Relaxed structures from a DFT study of a vacancy of W beside O on Se's site in free-standing monolayer 2H-WSe2

They can include metastable forms and reference structures, such as a clean host or a free molecule. Learned potentials proposed many of the starting structures, and made any amorphous part.

A slab (OSe71W35, net moment 2 μB), relaxed in HSE06:
107
Lattice="19.7233 0 0 -9.8616 17.0809 0 0 0 19" pbc="T T F"
Se 0 2.144 7.662
Se -1.677 4.855 7.899
Se 1.677 4.854 7.899
Se 0 7.668 7.94
Se 3.206 1.874 7.986
Se 6.546 1.895 8.004
Se 9.862 1.899 8.013
Se 13.177 1.895 8.004
Se 16.517 1.874 7.986
Se 4.93 4.733 7.981
Se 8.216 4.73 8.011
Se 11.508 4.73 8.012
Se 14.793 4.733 7.982
Se -3.302 7.627 7.973
Se 3.302 7.627 7.973
Se 6.576 7.578 8.003
Se 9.862 7.571 8.012
Se 13.147 7.578 8.003
Se -4.935 10.441 7.998
Se 4.935 10.441 7.998
Se 8.215 10.413 8.009
Se 11.508 10.413 8.009
Se -1.648 10.473 7.985
Se 1.648 10.473 7.985
Se 9.861 13.247 7.999
Se -6.566 13.264 7.991
Se -3.29 13.294 8.003
Se 0 13.306 7.998
Se 3.29 13.293 8.003
Se 6.566 13.264 7.991
Se -4.935 16.116 7.984
Se -1.649 16.142 8.009
Se 1.648 16.142 8.009
Se 4.935 16.115 7.985
Se -8.299 16.115 8.063
Se 8.298 16.114 8.062
W -1.484 2.954 9.507
W 1.483 2.954 9.509
W 4.87 2.839 9.642
W 14.853 2.839 9.642
W -3.293 5.721 9.622
W 3.293 5.72 9.622
W 0 5.757 9.569
W -1.644 8.567 9.631
W 1.644 8.567 9.631
W -6.608 17.007 9.641
W 6.608 17.006 9.642
W 6.551 0.001 9.663
W 9.862 0.005 9.671
W 13.172 0.001 9.663
W 8.2 2.835 9.671
W 11.523 2.835 9.671
W 6.559 5.678 9.662
W 9.862 5.677 9.674
W 13.164 5.678 9.662
W -4.931 8.543 9.657
W 4.931 8.543 9.657
W 8.215 8.519 9.671
W 11.508 8.519 9.671
W -3.291 11.394 9.659
W 0 11.406 9.653
W 3.291 11.394 9.659
W 6.572 11.374 9.667
W 9.862 11.358 9.67
W 13.151 11.375 9.667
W -4.94 14.235 9.662
W -1.646 14.242 9.665
W 1.646 14.242 9.665
W 4.94 14.234 9.662
W 8.212 14.173 9.662
W 11.511 14.173 9.662
O 0 2.238 10.524
Se 3.091 1.898 11.221
Se 16.633 1.898 11.221
Se -1.604 4.774 11.246
Se 1.604 4.774 11.246
Se -8.301 16.136 11.246
Se 8.3 16.136 11.246
Se 6.515 1.9 11.317
Se 9.862 1.899 11.332
Se 13.208 1.9 11.317
Se 4.89 4.729 11.306
Se 8.204 4.732 11.329
Se 11.52 4.732 11.329
Se 14.833 4.729 11.306
Se -3.274 7.599 11.302
Se 0 7.608 11.279
Se 3.274 7.599 11.302
Se 6.561 7.574 11.326
Se 9.862 7.573 11.334
Se 13.162 7.574 11.326
Se -4.926 10.434 11.326
Se -1.641 10.447 11.311
Se 1.641 10.446 11.311
Se 4.925 10.433 11.326
Se 8.212 10.416 11.331
Se 11.511 10.416 11.331
Se -6.567 13.271 11.338
Se -3.292 13.289 11.323
Se 0 13.294 11.325
Se 3.291 13.289 11.323
Se 6.566 13.271 11.338
Se 9.861 13.255 11.328
Se -4.955 16.129 11.328
Se -1.656 16.14 11.325
Se 1.655 16.14 11.325
Se 4.955 16.129 11.327

A slab (OSe71W35), relaxed in HSE06:
107
Lattice="19.7233 0 0 -9.8616 17.0809 0 0 0 19" pbc="T T F"
Se -0.03 2.113 7.655
Se 3.216 1.898 7.896
Se 4.932 4.741 7.937
Se -1.683 4.837 7.879
Se 1.666 4.85 7.859
Se -3.299 7.615 7.937
Se 3.303 7.629 7.939
Se 0.001 7.66 7.907
Se -4.927 10.431 7.944
Se -1.639 10.463 7.941
Se -6.559 13.262 7.919
Se -3.27 13.284 7.943
Se -8.152 16.096 7.872
Se -4.869 16.107 7.906
Se 6.558 1.897 7.956
Se 9.865 1.902 7.979
Se 13.181 1.898 7.983
Se 16.525 1.854 8.018
Se 8.216 4.736 7.973
Se 11.506 4.732 7.979
Se 14.793 4.724 7.962
Se 6.576 7.587 7.972
Se 9.855 7.577 7.976
Se 13.143 7.576 7.962
Se 4.936 10.445 7.98
Se 8.208 10.429 7.983
Se 11.494 10.419 7.957
Se 1.654 10.47 7.954
Se 0.01 13.302 7.962
Se 3.294 13.294 7.983
Se 6.545 13.256 7.986
Se 9.856 13.283 7.972
Se -1.631 16.14 7.963
Se 1.652 16.141 7.979
Se 4.958 16.123 7.993
Se 8.344 16.107 8.124
W 1.482 2.942 9.459
W -1.485 2.96 9.514
W -0.004 5.75 9.539
W -6.588 16.999 9.493
W 6.566 0 9.614
W 9.861 0.005 9.636
W 13.157 0.004 9.641
W 4.87 2.834 9.582
W 8.198 2.839 9.631
W 11.519 2.839 9.642
W 14.842 2.842 9.638
W -3.295 5.718 9.599
W 3.289 5.715 9.58
W 6.559 5.681 9.624
W 9.859 5.682 9.638
W 13.159 5.684 9.63
W -4.932 8.541 9.612
W 4.93 8.541 9.63
W 8.214 8.529 9.641
W 11.507 8.528 9.628
W -1.645 8.563 9.594
W 1.645 8.563 9.598
W -3.285 11.39 9.607
W 0.001 11.4 9.616
W 3.287 11.392 9.637
W 9.863 11.375 9.631
W 13.153 11.37 9.602
W -8.169 14.188 9.619
W -4.927 14.227 9.589
W -1.642 14.24 9.619
W 1.644 14.24 9.638
W 8.187 14.199 9.624
W 6.573 11.376 9.656
W 4.927 14.232 9.66
W 6.586 17.005 9.715
O 0.002 2.242 10.511
Se 3.082 1.862 11.131
Se -8.359 16.114 11.083
Se 16.61 1.927 11.246
Se -1.603 4.789 11.234
Se 1.608 4.759 11.204
Se -0.001 7.605 11.244
Se -4.979 16.131 11.243
Se 6.508 1.899 11.269
Se 9.853 1.901 11.296
Se 13.188 1.903 11.299
Se 4.886 4.716 11.257
Se 8.2 4.733 11.292
Se 11.513 4.739 11.297
Se 14.821 4.743 11.285
Se -3.278 7.605 11.267
Se 3.271 7.588 11.268
Se 6.563 7.573 11.294
Se 9.865 7.58 11.297
Se 13.158 7.586 11.285
Se -4.926 10.436 11.271
Se -1.646 10.445 11.271
Se 1.634 10.44 11.282
Se 4.921 10.428 11.305
Se 8.227 10.425 11.306
Se 11.517 10.431 11.282
Se -6.539 13.253 11.27
Se -3.293 13.288 11.268
Se -0.008 13.289 11.288
Se 3.275 13.282 11.308
Se 6.57 13.282 11.328
Se 9.874 13.292 11.276
Se -1.659 16.136 11.285
Se 1.639 16.138 11.299
Se 4.891 16.12 11.334
Se 8.17 16.144 11.345

A slab (OSe71W35), relaxed in HSE06:
107
Lattice="19.7233 0 0 -9.8616 17.0809 0 0 0 19" pbc="T T F"
Se -0.001 2.158 7.653
Se -1.678 4.856 7.901
Se 1.677 4.855 7.901
Se 0 7.669 7.944
Se 3.207 1.874 7.989
Se 6.548 1.895 8.01
Se 9.862 1.899 8.02
Se 13.176 1.895 8.01
Se 16.517 1.872 7.993
Se 4.931 4.733 7.986
Se 8.216 4.731 8.017
Se 11.507 4.731 8.017
Se 14.792 4.732 7.987
Se -3.303 7.627 7.977
Se 3.302 7.627 7.977
Se 6.577 7.579 8.008
Se 9.861 7.573 8.017
Se 13.146 7.579 8.008
Se -4.934 10.441 8.003
Se 4.934 10.441 8.004
Se 8.216 10.417 8.015
Se 11.507 10.416 8.014
Se -1.648 10.473 7.99
Se 1.648 10.473 7.99
Se -6.563 13.266 7.998
Se -3.287 13.293 8.008
Se 0 13.306 8.005
Se 3.288 13.293 8.01
Se 6.562 13.264 8
Se 9.862 13.256 8.01
Se -4.925 16.114 7.989
Se -1.646 16.142 8.015
Se 1.647 16.142 8.016
Se 4.929 16.114 7.991
Se -8.285 16.121 8.075
Se 8.294 16.12 8.085
W -1.484 2.957 9.509
W 1.484 2.956 9.51
W 4.872 2.838 9.647
W 14.851 2.838 9.648
W -3.293 5.721 9.627
W 3.293 5.72 9.626
W 0 5.757 9.572
W -1.645 8.567 9.636
W 1.644 8.566 9.636
W -6.597 17.003 9.644
W 6.555 0.001 9.67
W 9.862 0.005 9.678
W 13.169 0.001 9.671
W 8.2 2.836 9.677
W 11.523 2.836 9.677
W 6.56 5.679 9.666
W 9.862 5.678 9.679
W 13.163 5.679 9.667
W -4.932 8.543 9.662
W 4.931 8.543 9.663
W 8.215 8.521 9.677
W 11.508 8.521 9.676
W -3.29 11.393 9.665
W 0 11.405 9.659
W 3.29 11.393 9.666
W 6.571 11.374 9.674
W 9.862 11.362 9.677
W 13.152 11.374 9.672
W -4.935 14.235 9.669
W -1.645 14.242 9.672
W 1.645 14.242 9.672
W 4.935 14.234 9.671
W 8.205 14.175 9.672
W 11.519 14.176 9.673
W 6.598 17.002 9.652
O 0.001 2.238 10.522
Se 3.088 1.899 11.222
Se 16.634 1.902 11.224
Se -1.603 4.774 11.249
Se 1.604 4.774 11.249
Se 6.516 1.902 11.324
Se 9.861 1.9 11.338
Se 13.207 1.902 11.324
Se 4.89 4.728 11.309
Se 8.204 4.733 11.334
Se 11.52 4.733 11.334
Se 14.832 4.729 11.31
Se -3.274 7.599 11.307
Se 0 7.607 11.282
Se 3.273 7.597 11.307
Se 6.561 7.575 11.331
Se 9.862 7.574 11.339
Se 13.162 7.575 11.331
Se -4.925 10.432 11.331
Se -1.641 10.445 11.317
Se 1.64 10.445 11.317
Se 4.924 10.432 11.332
Se 8.213 10.417 11.338
Se 11.511 10.418 11.337
Se -6.56 13.267 11.345
Se -3.289 13.288 11.33
Se 0 13.292 11.332
Se 3.288 13.287 11.332
Se 6.561 13.269 11.347
Se 9.862 13.26 11.336
Se -8.289 16.131 11.253
Se -4.949 16.128 11.337
Se -1.654 16.14 11.333
Se 1.653 16.14 11.333
Se 4.945 16.128 11.339
Se 8.28 16.133 11.264

A slab (OSe71W35, charge -1, net moment 1 μB), relaxed in r2SCAN+rVV10:
107
Lattice="19.7951 0 0 -9.8975 17.143 0 0 0 19" pbc="T T F"
Se -0.003 2.182 7.629
Se -1.685 4.87 7.907
Se 1.683 4.87 7.906
Se 3.215 1.88 7.983
Se 6.568 1.897 8.01
Se 9.898 1.902 8.022
Se 13.228 1.898 8.012
Se 16.582 1.877 7.992
Se 4.945 4.746 7.991
Se 8.244 4.745 8.019
Se 11.552 4.745 8.019
Se 14.85 4.745 7.994
Se 6.598 7.606 8.012
Se 9.897 7.597 8.017
Se 13.198 7.605 8.012
Se -3.313 7.655 7.983
Se 0 7.695 7.95
Se 3.313 7.655 7.982
Se -4.954 10.481 8.005
Se -1.655 10.51 7.996
Se 1.655 10.51 7.997
Se 4.954 10.482 8.007
Se 8.244 10.452 8.019
Se 11.55 10.451 8.017
Se -6.61 13.326 8.014
Se -3.305 13.341 8.011
Se 3.306 13.341 8.013
Se 6.608 13.324 8.018
Se 9.897 13.284 7.99
Se 0 13.353 8.008
Se -4.957 16.174 7.991
Se -1.657 16.197 8.018
Se 1.658 16.197 8.019
Se 4.96 16.175 7.995
Se -8.356 16.199 8.088
Se 8.356 16.192 8.093
W -1.487 2.957 9.508
W 1.491 2.954 9.505
W -3.304 5.743 9.637
W 3.303 5.743 9.634
W -0.001 5.775 9.578
W -1.651 8.597 9.646
W 1.65 8.597 9.645
W -6.65 17.061 9.643
W 6.573 -0.001 9.674
W 9.897 0 9.682
W 13.222 -0.001 9.676
W 4.886 2.841 9.65
W 8.227 2.842 9.681
W 11.568 2.842 9.682
W 14.908 2.842 9.655
W 6.582 5.697 9.672
W 9.897 5.695 9.683
W 13.213 5.697 9.673
W 8.246 8.547 9.681
W 11.549 8.547 9.68
W -4.947 8.576 9.669
W 4.947 8.576 9.67
W -3.305 11.436 9.672
W 0 11.446 9.667
W 3.305 11.435 9.673
W 6.594 11.415 9.681
W 9.898 11.403 9.682
W 13.201 11.415 9.677
W 8.295 14.226 9.679
W 11.501 14.228 9.68
W -4.955 14.289 9.674
W -1.654 14.29 9.677
W 1.654 14.29 9.678
W 4.954 14.29 9.678
W 6.647 17.057 9.656
O 0 2.23 10.519
Se 3.088 1.903 11.224
Se 16.706 1.906 11.23
Se 6.535 1.904 11.331
Se 9.897 1.902 11.343
Se 13.258 1.904 11.333
Se 4.907 4.739 11.316
Se 8.232 4.746 11.341
Se 11.562 4.746 11.341
Se 14.887 4.741 11.319
Se -1.609 4.782 11.256
Se 1.609 4.78 11.252
Se -3.286 7.627 11.32
Se 0 7.631 11.294
Se 3.286 7.625 11.319
Se 6.585 7.6 11.338
Se 9.898 7.598 11.347
Se 13.21 7.601 11.338
Se -4.946 10.474 11.342
Se -1.648 10.485 11.327
Se 1.647 10.484 11.328
Se 4.945 10.473 11.343
Se 8.242 10.451 11.344
Se 11.554 10.452 11.342
Se -6.605 13.325 11.34
Se -3.307 13.338 11.34
Se -0.001 13.342 11.34
Se 3.305 13.337 11.342
Se 6.606 13.328 11.343
Se -8.354 16.201 11.255
Se -4.984 16.191 11.34
Se -1.664 16.197 11.339
Se 1.663 16.196 11.339
Se 4.978 16.19 11.346
Se 8.345 16.206 11.263
Se 9.898 13.285 11.371

A slab (OSe71W35, charge -1, net moment 3 μB), relaxed in r2SCAN+rVV10:
107
Lattice="19.7951 0 0 -9.8975 17.143 0 0 0 19" pbc="T T F"
Se -0.023 2.06 7.676
Se 16.537 1.907 7.937
Se -1.683 4.844 7.886
Se 1.67 4.837 7.888
Se -0.003 7.677 7.921
Se 6.586 13.314 7.947
Se 4.955 16.184 7.946
Se 3.205 1.873 7.979
Se 6.562 1.9 7.987
Se 9.889 1.907 7.991
Se 13.21 1.909 7.977
Se 4.94 4.745 7.962
Se 8.239 4.748 7.993
Se 11.541 4.753 7.99
Se 14.838 4.764 7.958
Se -3.312 7.648 7.951
Se 3.307 7.643 7.952
Se 6.596 7.605 7.981
Se 9.894 7.603 7.992
Se 13.191 7.612 7.984
Se -4.946 10.473 7.977
Se -1.651 10.502 7.963
Se 1.653 10.502 7.958
Se 4.951 10.476 7.97
Se 8.248 10.458 7.981
Se 11.551 10.458 7.985
Se -6.568 13.298 7.961
Se -3.292 13.335 7.98
Se 3.299 13.341 7.969
Se 9.904 13.316 7.972
Se 0.002 13.35 7.972
Se -8.283 16.147 8.022
Se -4.941 16.169 7.966
Se -1.651 16.197 7.986
Se 1.651 16.201 7.977
Se 8.306 16.175 7.995
W -1.53 2.927 9.495
W 1.449 2.931 9.511
W 9.899 0.003 9.649
W 13.215 -0.001 9.631
W 4.882 2.849 9.629
W 14.892 2.86 9.617
W -3.307 5.741 9.605
W 3.298 5.732 9.606
W 6.576 5.699 9.645
W 13.202 5.704 9.644
W -0.003 5.762 9.557
W -4.945 8.571 9.64
W -1.65 8.589 9.613
W 1.646 8.591 9.611
W 4.944 8.573 9.635
W 8.24 8.557 9.65
W -6.588 11.412 9.648
W -3.296 11.43 9.641
W 0.004 11.442 9.631
W 3.302 11.435 9.631
W 6.595 11.424 9.637
W 9.898 11.413 9.643
W -8.204 14.229 9.631
W 8.223 14.25 9.615
W -4.945 14.275 9.644
W -1.645 14.29 9.645
W 1.653 14.295 9.638
W 4.961 14.287 9.624
W -6.617 17.064 9.626
W -3.313 17.138 9.646
W 6.617 17.129 9.595
W 8.223 2.844 9.654
W 11.555 2.849 9.65
W 9.891 5.702 9.657
W 11.546 8.559 9.653
O -0.009 2.201 10.516
Se 3.099 1.893 11.214
Se 16.652 1.911 11.216
Se -1.619 4.771 11.233
Se 1.604 4.776 11.239
Se -8.302 16.185 11.226
Se 8.347 16.23 11.173
Se 6.535 1.904 11.304
Se 9.893 1.904 11.315
Se 13.245 1.906 11.293
Se 4.902 4.745 11.294
Se 8.227 4.75 11.314
Se 11.554 4.751 11.314
Se 14.878 4.753 11.289
Se -3.284 7.621 11.289
Se -0.001 7.626 11.263
Se 3.281 7.622 11.284
Se 6.581 7.607 11.308
Se 9.892 7.608 11.317
Se 13.205 7.607 11.31
Se -4.938 10.467 11.311
Se -1.641 10.478 11.295
Se 1.651 10.482 11.291
Se 4.945 10.477 11.3
Se 8.242 10.469 11.307
Se 11.547 10.466 11.313
Se -6.579 13.312 11.324
Se -3.293 13.331 11.309
Se 0.008 13.339 11.305
Se 3.309 13.342 11.294
Se 6.594 13.335 11.304
Se 9.893 13.338 11.284
Se -4.959 16.179 11.312
Se -1.653 16.194 11.311
Se 1.667 16.198 11.304
Se 4.987 16.197 11.285

A slab (OSe71W35, charge -1, net moment 5 μB), relaxed in r2SCAN+rVV10:
107
Lattice="19.7951 0 0 -9.8975 17.143 0 0 0 19" pbc="T T F"
Se -0.001 1.913 7.705
Se 3.258 1.912 7.938
Se 16.536 1.911 7.94
Se -1.662 4.783 7.878
Se 1.662 4.784 7.877
Se 4.954 4.755 7.937
Se 14.841 4.755 7.939
Se -3.304 7.624 7.925
Se 0 7.645 7.901
Se 3.304 7.625 7.924
Se 6.6 7.613 7.948
Se 13.195 7.612 7.949
Se -4.947 10.473 7.941
Se -1.65 10.487 7.931
Se 1.649 10.488 7.931
Se 4.946 10.474 7.942
Se 8.247 10.474 7.95
Se 11.547 10.473 7.949
Se -6.572 13.325 7.913
Se -3.291 13.336 7.947
Se 0 13.342 7.944
Se 3.291 13.337 7.949
Se 6.571 13.326 7.915
Se -4.926 16.179 7.916
Se 4.925 16.179 7.92
Se 6.584 1.905 7.96
Se 9.898 1.908 7.966
Se 13.211 1.905 7.963
Se 8.248 4.754 7.962
Se 11.547 4.754 7.963
Se 9.897 7.612 7.957
Se 9.896 13.347 7.958
Se -8.261 16.204 7.995
Se -1.646 16.198 7.957
Se 1.647 16.198 7.958
Se 8.26 16.204 7.998
W -1.51 2.885 9.516
W 1.509 2.885 9.515
W 0 5.728 9.544
W 9.897 0.003 9.626
W 4.912 2.862 9.605
W 8.238 2.852 9.628
W 11.557 2.852 9.629
W 14.883 2.861 9.607
W -3.296 5.715 9.583
W 3.296 5.715 9.582
W 6.589 5.71 9.615
W 9.897 5.71 9.625
W 13.205 5.71 9.616
W -4.943 8.567 9.604
W -1.647 8.575 9.585
W 1.647 8.575 9.584
W 4.943 8.567 9.603
W 8.244 8.569 9.616
W 11.551 8.569 9.616
W -6.59 11.432 9.607
W -3.296 11.425 9.604
W 0 11.432 9.601
W 3.295 11.425 9.605
W 6.59 11.432 9.608
W 9.897 11.43 9.611
W -8.191 14.24 9.602
W 8.189 14.24 9.605
W -4.95 14.288 9.605
W -1.644 14.289 9.614
W 1.644 14.289 9.615
W 4.949 14.288 9.608
W -6.549 17.124 9.585
W -3.308 17.136 9.618
W 3.307 17.136 9.62
W 6.549 17.124 9.588
O 0 2.133 10.511
Se -8.339 16.244 11.104
Se 8.338 16.243 11.107
Se 3.159 1.911 11.212
Se 16.636 1.911 11.214
Se -1.61 4.748 11.226
Se 1.611 4.748 11.225
Se 0 7.61 11.237
Se 6.558 1.905 11.278
Se 9.897 1.906 11.292
Se 13.235 1.906 11.28
Se 4.92 4.758 11.268
Se 8.238 4.76 11.285
Se 11.556 4.761 11.286
Se 14.875 4.759 11.27
Se -3.283 7.61 11.257
Se 3.283 7.609 11.256
Se 6.588 7.617 11.276
Se 9.897 7.621 11.281
Se 13.206 7.617 11.276
Se -4.943 10.471 11.269
Se -1.646 10.469 11.262
Se 1.645 10.469 11.262
Se 4.942 10.47 11.27
Se 8.244 10.48 11.274
Se 11.551 10.48 11.273
Se -6.575 13.328 11.292
Se -3.298 13.331 11.269
Se -0.001 13.328 11.277
Se 3.296 13.33 11.271
Se 6.574 13.327 11.295
Se 9.898 13.357 11.257
Se -4.958 16.183 11.291
Se -1.655 16.191 11.284
Se 1.653 16.191 11.285
Se 4.956 16.183 11.293

A slab (OSe71W35, charge -1, net moment 3 μB), relaxed in HSE06:
107
Lattice="19.7233 0 0 -9.8616 17.0809 0 0 0 19" pbc="T T F"
Se -0.029 2.076 7.682
Se 16.47 1.905 7.941
Se -1.678 4.832 7.894
Se 1.662 4.822 7.893
Se -0.003 7.652 7.926
Se 6.566 13.27 7.949
Se 4.942 16.128 7.95
Se 3.181 1.86 7.994
Se 6.536 1.893 7.988
Se 9.853 1.901 7.992
Se 13.161 1.904 7.981
Se 4.92 4.726 7.964
Se 8.208 4.731 7.992
Se 11.499 4.737 7.99
Se 14.784 4.75 7.964
Se -3.299 7.621 7.956
Se 3.295 7.616 7.955
Se 6.571 7.577 7.981
Se 9.858 7.576 7.99
Se 13.145 7.585 7.986
Se -4.926 10.434 7.978
Se 4.934 10.44 7.971
Se 8.217 10.42 7.981
Se 11.511 10.42 7.985
Se -1.643 10.464 7.966
Se 1.649 10.465 7.961
Se -6.541 13.25 7.963
Se -3.278 13.286 7.981
Se 0.005 13.302 7.974
Se 3.291 13.295 7.972
Se 9.868 13.264 7.974
Se -8.247 16.084 8.024
Se -4.921 16.108 7.967
Se -1.643 16.139 7.987
Se 1.649 16.144 7.979
Se 8.296 16.128 8.014
W -1.542 2.923 9.498
W 1.434 2.933 9.521
W 9.866 0.004 9.647
W 13.17 -0.001 9.632
W 4.864 2.838 9.628
W 11.51 2.841 9.648
W 14.833 2.854 9.62
W -3.296 5.724 9.609
W -0.002 5.746 9.561
W 3.288 5.711 9.606
W 6.552 5.678 9.641
W 13.152 5.685 9.643
W -4.927 8.542 9.639
W 4.927 8.543 9.632
W 8.21 8.526 9.645
W 11.504 8.528 9.649
W -1.644 8.56 9.614
W 1.641 8.562 9.612
W -6.562 11.37 9.645
W -3.282 11.388 9.639
W 0.006 11.402 9.63
W 3.292 11.395 9.63
W 6.572 11.385 9.635
W 9.863 11.368 9.64
W -8.175 14.169 9.63
W -4.922 14.223 9.642
W -1.637 14.237 9.643
W 1.649 14.244 9.636
W 4.947 14.238 9.625
W 8.197 14.193 9.616
W -6.588 16.986 9.632
W -3.3 17.075 9.644
W 6.589 17.075 9.598
W 8.193 2.834 9.65
W 9.855 5.681 9.652
O -0.008 2.202 10.515
Se 3.087 1.884 11.209
Se 16.582 1.909 11.217
Se -1.615 4.759 11.234
Se 1.6 4.768 11.242
Se -8.265 16.118 11.229
Se 8.327 16.172 11.169
Se 6.512 1.897 11.297
Se 9.855 1.898 11.308
Se 13.193 1.9 11.289
Se 4.886 4.727 11.289
Se 8.197 4.733 11.306
Se 11.51 4.736 11.308
Se 14.819 4.74 11.287
Se -3.273 7.598 11.288
Se -0.001 7.603 11.262
Se 3.272 7.596 11.279
Se 6.558 7.579 11.3
Se 9.855 7.58 11.309
Se 13.156 7.582 11.304
Se -4.919 10.43 11.306
Se -1.633 10.443 11.29
Se 1.647 10.446 11.287
Se 4.929 10.44 11.295
Se 8.212 10.429 11.3
Se 11.507 10.427 11.306
Se -6.551 13.262 11.318
Se -3.277 13.282 11.304
Se 0.011 13.292 11.299
Se 3.3 13.295 11.289
Se 6.572 13.288 11.302
Se 9.858 13.282 11.281
Se -4.932 16.115 11.311
Se -1.644 16.136 11.304
Se 1.663 16.14 11.299
Se 4.972 16.138 11.285

A slab (OSe71W35, charge -2), relaxed in r2SCAN+rVV10:
107
Lattice="19.7951 0 0 -9.8975 17.143 0 0 0 19" pbc="T T F"
Se -0.002 2.151 7.61
Se 3.222 1.881 7.943
Se -1.687 4.843 7.889
Se 1.679 4.856 7.873
Se -0.002 7.683 7.919
Se 3.313 7.653 7.95
Se -8.213 16.148 7.9
Se -4.913 16.169 7.942
Se 6.581 1.9 7.972
Se 9.903 1.904 8
Se 13.224 1.898 7.998
Se 16.566 1.865 7.986
Se 11.551 4.75 8.001
Se 14.845 4.741 7.978
Se 4.95 4.751 7.956
Se 8.249 4.752 7.993
Se -3.314 7.645 7.957
Se 6.602 7.615 7.986
Se 9.897 7.608 7.997
Se 13.194 7.61 7.992
Se -4.95 10.476 7.976
Se -1.652 10.5 7.966
Se 1.656 10.505 7.968
Se 4.952 10.486 7.982
Se 8.245 10.47 7.999
Se 11.543 10.467 7.996
Se -6.598 13.315 7.979
Se -3.293 13.331 7.973
Se 0.006 13.346 7.98
Se 3.306 13.341 7.993
Se 6.609 13.341 8.021
Se 9.878 13.324 7.982
Se -1.639 16.191 7.983
Se 1.655 16.192 7.996
Se 4.95 16.18 7.998
Se 8.365 16.243 8.146
W -1.498 2.932 9.496
W 1.486 2.938 9.469
W 0 5.764 9.547
W 4.895 2.842 9.608
W 14.899 2.842 9.645
W -3.304 5.738 9.614
W 3.302 5.738 9.599
W 6.583 5.702 9.641
W -4.944 8.576 9.645
W -1.65 8.588 9.616
W 1.648 8.589 9.613
W 4.944 8.576 9.64
W -6.586 11.414 9.648
W -3.299 11.43 9.64
W 0 11.438 9.637
W 3.299 11.431 9.649
W -4.936 14.287 9.629
W -1.649 14.284 9.645
W 11.518 14.266 9.624
W -6.627 17.039 9.577
W -3.3 17.14 9.635
W 8.229 2.846 9.651
W 11.565 2.847 9.663
W 9.897 5.704 9.661
W 13.21 5.703 9.654
W 8.246 8.561 9.659
W 11.548 8.561 9.659
W 6.586 11.414 9.661
W 9.896 11.425 9.661
W 1.65 14.284 9.656
W 4.938 14.287 9.673
W 8.277 14.271 9.694
W 0.001 17.139 9.657
W 3.3 17.141 9.663
W 6.633 17.051 9.673
O 0.001 2.225 10.499
Se -8.346 16.25 11.146
Se 3.098 1.889 11.171
Se 16.695 1.909 11.227
Se -1.606 4.774 11.228
Se 1.612 4.767 11.217
Se 6.536 1.902 11.294
Se 9.891 1.903 11.318
Se 13.246 1.905 11.32
Se 4.906 4.735 11.279
Se 14.885 4.746 11.301
Se 8.229 4.75 11.313
Se 11.558 4.754 11.321
Se -3.283 7.623 11.294
Se 0.001 7.62 11.262
Se 3.283 7.617 11.286
Se 6.583 7.605 11.309
Se 9.896 7.609 11.324
Se 13.209 7.61 11.315
Se -4.941 10.476 11.314
Se -1.647 10.476 11.297
Se 1.643 10.473 11.299
Se 4.938 10.468 11.319
Se 8.244 10.467 11.322
Se 11.554 10.471 11.318
Se -6.603 13.341 11.289
Se -3.304 13.334 11.305
Se -0.005 13.332 11.313
Se 3.292 13.326 11.326
Se 6.594 13.318 11.33
Se 9.916 13.327 11.339
Se -4.967 16.193 11.289
Se -1.661 16.19 11.309
Se 1.648 16.189 11.323
Se 4.938 16.188 11.34
Se 8.206 16.163 11.39

A slab (OSe71W35, charge -2, net moment 2 μB), relaxed in r2SCAN+rVV10:
107
Lattice="19.7951 0 0 -9.8975 17.143 0 0 0 19" pbc="T T F"
Se -0.009 2.145 7.641
Se -1.685 4.862 7.904
Se 1.679 4.862 7.901
Se 3.21 1.872 7.992
Se 6.566 1.898 8.013
Se 9.894 1.902 8.025
Se 13.221 1.901 8.014
Se 16.562 1.88 7.985
Se 4.943 4.748 7.991
Se 8.242 4.746 8.025
Se 11.547 4.747 8.025
Se 14.846 4.753 7.993
Se 6.596 7.607 8.018
Se 9.896 7.6 8.025
Se 13.195 7.608 8.018
Se -3.312 7.653 7.984
Se -0.001 7.69 7.95
Se 3.311 7.653 7.984
Se -4.95 10.479 8.007
Se -1.652 10.507 7.997
Se 1.654 10.508 7.997
Se 4.952 10.482 8.009
Se 8.244 10.455 8.024
Se 11.549 10.455 8.023
Se -6.595 13.316 8.009
Se -3.298 13.336 8.012
Se 3.302 13.339 8.013
Se 6.601 13.321 8.011
Se 9.899 13.291 7.991
Se 0.002 13.351 8.009
Se -4.942 16.167 7.986
Se -1.652 16.195 8.019
Se 1.654 16.196 8.018
Se 4.952 16.173 7.988
Se -8.314 16.17 8.068
Se 8.33 16.181 8.073
W -1.506 2.951 9.509
W 1.47 2.954 9.509
W 4.885 2.847 9.65
W -3.304 5.745 9.636
W 3.301 5.741 9.634
W -0.001 5.772 9.578
W -1.649 8.595 9.645
W 1.647 8.595 9.645
W -6.624 17.053 9.639
W 6.623 17.079 9.644
W 9.898 -0.001 9.684
W 8.226 2.841 9.684
W 11.561 2.843 9.684
W 14.901 2.851 9.652
W 6.578 5.697 9.675
W 9.895 5.698 9.689
W 13.21 5.699 9.676
W -4.944 8.577 9.672
W 4.944 8.578 9.672
W 8.243 8.551 9.686
W 11.548 8.552 9.686
W -6.588 11.414 9.68
W -3.3 11.432 9.673
W 0.001 11.445 9.667
W 3.302 11.434 9.674
W 6.591 11.419 9.681
W 9.897 11.41 9.683
W 8.279 14.23 9.667
W 11.525 14.222 9.67
W -4.946 14.284 9.673
W -1.65 14.287 9.679
W 1.652 14.289 9.679
W 4.951 14.289 9.674
W -3.319 17.137 9.674
W 3.319 17.138 9.674
O -0.005 2.196 10.49
Se 3.089 1.892 11.22
Se 16.684 1.903 11.233
Se -8.334 16.195 11.237
Se 8.342 16.219 11.23
Se 6.531 1.903 11.33
Se 9.894 1.901 11.346
Se 13.255 1.904 11.33
Se 4.901 4.74 11.318
Se 8.229 4.746 11.344
Se 11.56 4.747 11.345
Se 14.887 4.745 11.319
Se -1.613 4.777 11.26
Se 1.608 4.778 11.259
Se -3.284 7.624 11.321
Se -0.001 7.627 11.293
Se 3.282 7.623 11.318
Se 6.581 7.602 11.34
Se 13.211 7.604 11.34
Se -4.942 10.472 11.345
Se -1.645 10.481 11.328
Se 1.647 10.481 11.328
Se 4.944 10.474 11.345
Se 8.242 10.459 11.345
Se 11.553 10.459 11.345
Se -6.598 13.324 11.341
Se -3.301 13.333 11.341
Se 0.002 13.339 11.342
Se 3.305 13.337 11.34
Se 6.606 13.334 11.34
Se -4.972 16.185 11.341
Se -1.661 16.194 11.341
Se 1.663 16.196 11.341
Se 4.977 16.191 11.34
Se 9.896 7.602 11.352
Se 9.897 13.304 11.359
